Relaxed structures: Fm-3m AgCl(111) on F-43m GaAs(111)B

4 cells of AgCl(111) on 4 of GaAs(111)B, with [01-1] along [10-1]; the film is strained by +2.7% and +2.7% in the plane and −4.9% along its normal. The learned potential PET-MAD placed the film on the substrate, for up to three pairs of terminations. DFT then relaxed up to 6 Å on each side of the interface, with the rest of the substrate held and the rest of the film rigid, and the same atoms of each slab alone.

The interface (28 Ag, 28 As, 28 Cl and 28 Ga atoms), relaxed in r2SCAN+rVV10:
112
Lattice="7.9899 0 0 -3.9949 6.9194 0 0 0 56" pbc="T T F"
As -0.003 0.291 7.039
Ga 3.992 2.481 6.955
As -1.746 3.308 7.038
As 1.741 3.31 7.036
Ga -2.154 5.673 6.956
Ga 2.153 5.671 6.951
As 0 6.915 7.099
Ga 0.002 0.004 9.521
Ga -1.991 3.454 9.52
Ga 1.993 3.455 9.518
Ga 0.003 6.918 9.595
As 1.993 1.155 10.385
As 6.001 1.155 10.386
As 0.002 4.604 10.385
As 3.996 4.611 10.375
Ga 1.998 1.153 12.822
Ga 5.992 1.153 12.822
Ga 0 4.613 12.822
Ga 3.995 4.613 12.822
As 0 2.307 13.637
As 3.995 2.307 13.637
As -1.998 5.766 13.637
As 1.998 5.766 13.637
Ga 0 2.307 16.084
Ga 3.995 2.307 16.084
Ga -1.998 5.766 16.084
Ga 1.998 5.766 16.084
As 0 0 16.899
As 3.995 0 16.899
As -1.997 3.46 16.899
As 1.997 3.46 16.899
Ga 0 0 19.345
Ga 3.995 0 19.345
Ga -1.997 3.46 19.345
Ga 1.997 3.46 19.345
As 1.998 1.153 20.161
As 5.992 1.153 20.161
As 0 4.613 20.161
As 3.995 4.613 20.161
Ga 1.998 1.153 22.607
Ga 5.992 1.153 22.607
Ga 0 4.613 22.607
Ga 3.995 4.613 22.607
As 1.994 5.769 23.332
As 3.992 2.31 23.39
As -2.002 5.767 23.391
As 0.009 2.302 23.572
Ga 1.936 5.808 25.729
Ga 3.976 2.274 25.824
Ga -1.975 5.806 25.825
Ga -0.036 2.335 26.169
As 3.993 0.007 26.688
As 2.08 3.549 26.73
As 5.891 3.524 26.693
As 3.965 6.815 26.727
Ga 3.394 4.969 28.332
Ag 3.868 0.124 29.155
Ag 5.557 3.734 29.152
Cl 2.218 5.657 30.221
Cl -0.382 2.534 30.304
Cl 3.84 2.318 30.604
Cl -2.046 5.923 30.598
Ag 1.614 1.406 31.772
Ag 5.96 1.175 31.938
Ag -0.003 4.665 31.927
Ag 4.002 4.652 32.134
Cl 4.032 0.018 33.432
Cl -0.034 0.088 33.472
Cl -2.016 3.511 33.545
Cl 1.94 3.517 33.471
Ag -0.029 2.366 35.003
Ag 3.966 2.366 35.003
Ag -2.026 5.826 35.003
Ag 1.969 5.826 35.003
Cl 1.969 1.213 36.513
Cl 5.964 1.213 36.513
Cl -0.029 4.673 36.513
Cl 3.966 4.673 36.513
Ag -0.029 0.06 38.024
Ag 3.966 0.06 38.024
Ag -2.026 3.519 38.024
Ag 1.969 3.519 38.024
Cl -0.029 2.366 39.534
Cl 3.966 2.366 39.534
Cl -2.026 5.826 39.534
Cl 1.969 5.826 39.534
Ag 1.969 1.213 41.045
Ag 5.964 1.213 41.045
Ag -0.029 4.673 41.045
Ag 3.966 4.673 41.045
Cl -0.029 0.06 42.556
Cl 3.966 0.06 42.556
Cl -2.026 3.519 42.556
Cl 1.969 3.519 42.556
Ag -0.029 2.366 44.066
Ag 3.966 2.366 44.066
Ag -2.026 5.826 44.066
Ag 1.969 5.826 44.066
Cl 1.958 1.222 45.548
Cl 3.956 4.682 45.549
Cl 5.976 1.219 45.633
Cl -0.016 4.678 45.633
Ag 0.04 0.015 47.153
Ag 3.929 0.105 47.224
Ag 2.037 3.475 47.152
Ag 5.926 3.565 47.226
Cl 4.009 2.377 48.662
Cl -1.982 5.835 48.662
Ag 6.097 1.133 49.007
Cl 0.455 2.092 49.027
Ag 0.107 4.596 49.008
Cl 2.454 5.55 49.028

The strained slab of Fm-3m AgCl(111) alone (28 Ag and 28 Cl atoms), relaxed in r2SCAN+rVV10:
56
Lattice="7.9899 0 0 -3.9949 6.9194 0 0 0 33.6" pbc="T T F"
Cl 3.181 2.821 7.138
Ag 4.081 0.595 7.558
Ag 5.56 3.161 7.568
Cl -0.133 2.398 7.899
Cl -2.137 5.891 7.924
Cl 1.87 5.885 7.893
Ag 1.893 1.278 9.339
Ag -0.051 4.681 9.348
Ag 3.875 4.729 9.337
Ag 6.088 1.139 9.524
Cl 3.962 0.102 10.931
Cl 2.025 3.504 10.894
Cl 5.941 3.522 10.935
Cl 0.018 0.048 11.036
Ag -0.013 2.369 12.476
Ag 3.982 2.369 12.476
Ag -2.01 5.829 12.476
Ag 1.985 5.829 12.476
Cl 1.985 1.216 13.987
Cl 5.98 1.216 13.987
Cl -0.013 4.676 13.987
Cl 3.982 4.676 13.987
Ag -0.013 0.062 15.498
Ag 3.982 0.062 15.498
Ag -2.01 3.522 15.498
Ag 1.985 3.522 15.498
Cl -0.013 2.369 17.008
Cl 3.982 2.369 17.008
Cl -2.01 5.829 17.008
Cl 1.985 5.829 17.008
Ag 1.985 1.216 18.519
Ag 5.98 1.216 18.519
Ag -0.013 4.676 18.519
Ag 3.982 4.676 18.519
Cl -0.013 0.062 20.029
Cl 3.982 0.062 20.029
Cl -2.01 3.522 20.029
Cl 1.985 3.522 20.029
Ag -0.013 2.369 21.54
Ag 3.982 2.369 21.54
Ag -2.01 5.829 21.54
Ag 1.985 5.829 21.54
Cl 1.975 1.225 23.022
Cl 3.973 4.685 23.023
Cl 5.992 1.222 23.107
Cl 0 4.681 23.107
Ag 0.056 0.017 24.626
Ag 2.053 3.477 24.625
Ag 3.945 0.108 24.697
Ag -2.048 3.568 24.7
Cl 4.025 2.38 26.136
Cl -1.966 5.837 26.136
Ag 6.113 1.136 26.48
Cl 0.471 2.095 26.501
Ag 0.123 4.598 26.481
Cl 2.47 5.553 26.502

The interface (28 Ag, 28 As, 28 Cl and 28 Ga atoms), relaxed in r2SCAN+rVV10:
112
Lattice="7.9899 0 0 -3.9949 6.9194 0 0 0 57.6" pbc="T T F"
As -2.003 5.761 6.838
Ga -2.003 3.704 8.396
Ga -3.782 6.794 8.404
Ga -0.223 6.79 8.406
As 5.984 1.148 8.925
Ga 1.994 3.463 9.28
As 1.994 1.129 9.544
As -0.03 4.619 9.545
As 4.017 4.624 9.548
Ga 5.992 1.155 11.642
Ga 1.997 1.166 11.966
Ga 0.011 4.606 11.966
Ga 3.985 4.607 11.969
As 0 2.307 12.7
As 3.995 2.307 12.7
As -1.998 5.766 12.7
As 1.998 5.766 12.7
Ga 0 2.307 15.146
Ga 3.995 2.307 15.146
Ga -1.998 5.766 15.146
Ga 1.998 5.766 15.146
As 0 0 15.962
As 3.995 0 15.962
As -1.997 3.46 15.962
As 1.997 3.46 15.962
Ga 0 0 18.408
Ga 3.995 0 18.408
Ga -1.997 3.46 18.408
Ga 1.997 3.46 18.408
As 1.998 1.153 19.224
As 5.992 1.153 19.224
As 0 4.613 19.224
As 3.995 4.613 19.224
Ga 1.998 1.153 21.67
Ga 5.992 1.153 21.67
Ga 0 4.613 21.67
Ga 3.995 4.613 21.67
As 0 2.307 22.486
As 3.995 2.307 22.486
As -1.998 5.766 22.486
As 1.998 5.766 22.486
Ga 0.002 2.289 24.941
Ga 3.984 2.312 24.946
Ga -2.035 5.787 24.928
Ga 2.013 5.772 24.94
As -1.98 3.487 25.742
As -0.015 6.89 25.741
As 7.977 0.007 25.761
As 1.967 3.477 25.773
Ga 3.873 0.55 28.104
Ga 5.454 3.288 28.104
Ga 2.356 3.252 28.187
Ga -3.969 6.904 28.204
As 6.002 1.147 29.127
As 1.865 1.19 29.314
As 3.896 4.709 29.313
Ag 4.074 0.168 30.815
Ag 5.888 3.314 30.813
Cl -1.88 5.702 32.048
Cl -0.057 2.349 32.156
Cl 1.934 5.794 32.158
Cl 3.871 2.381 32.346
Ag 1.878 1.146 33.615
Ag 5.995 1.153 33.629
Ag 3.947 4.728 33.614
Ag 0.044 4.589 33.678
Cl 0.009 0.001 35.168
Cl 3.959 0.021 35.185
Cl 1.988 3.471 35.24
Cl 5.961 3.489 35.185
Ag -0.011 2.318 36.682
Ag 3.984 2.318 36.682
Ag -2.008 5.778 36.682
Ag 1.987 5.778 36.682
Cl 1.987 1.165 38.192
Cl 5.982 1.165 38.192
Cl -0.011 4.625 38.192
Cl 3.984 4.625 38.192
Ag 3.984 0.012 39.703
Ag 7.979 0.012 39.703
Ag 1.987 3.471 39.703
Ag 5.982 3.471 39.703
Cl -0.011 2.318 41.214
Cl 3.984 2.318 41.214
Cl -2.008 5.778 41.214
Cl 1.987 5.778 41.214
Ag 1.987 1.165 42.724
Ag 5.982 1.165 42.724
Ag -0.011 4.625 42.724
Ag 3.984 4.625 42.724
Cl 3.984 0.012 44.235
Cl 7.979 0.012 44.235
Cl 1.987 3.471 44.235
Cl 5.982 3.471 44.235
Ag -0.011 2.318 45.745
Ag 3.984 2.318 45.745
Ag -2.008 5.778 45.745
Ag 1.987 5.778 45.745
Cl 1.977 1.175 47.227
Cl 3.975 4.634 47.228
Cl 5.995 1.171 47.312
Cl 0.002 4.63 47.312
Ag 2.055 3.427 48.831
Ag -3.937 6.886 48.832
Ag 3.947 0.058 48.903
Ag 5.944 3.517 48.905
Cl 4.027 2.329 50.341
Cl -1.964 5.787 50.341
Ag 6.115 1.085 50.686
Cl 0.474 2.044 50.706
Ag 0.125 4.548 50.687
Cl 2.472 5.502 50.707
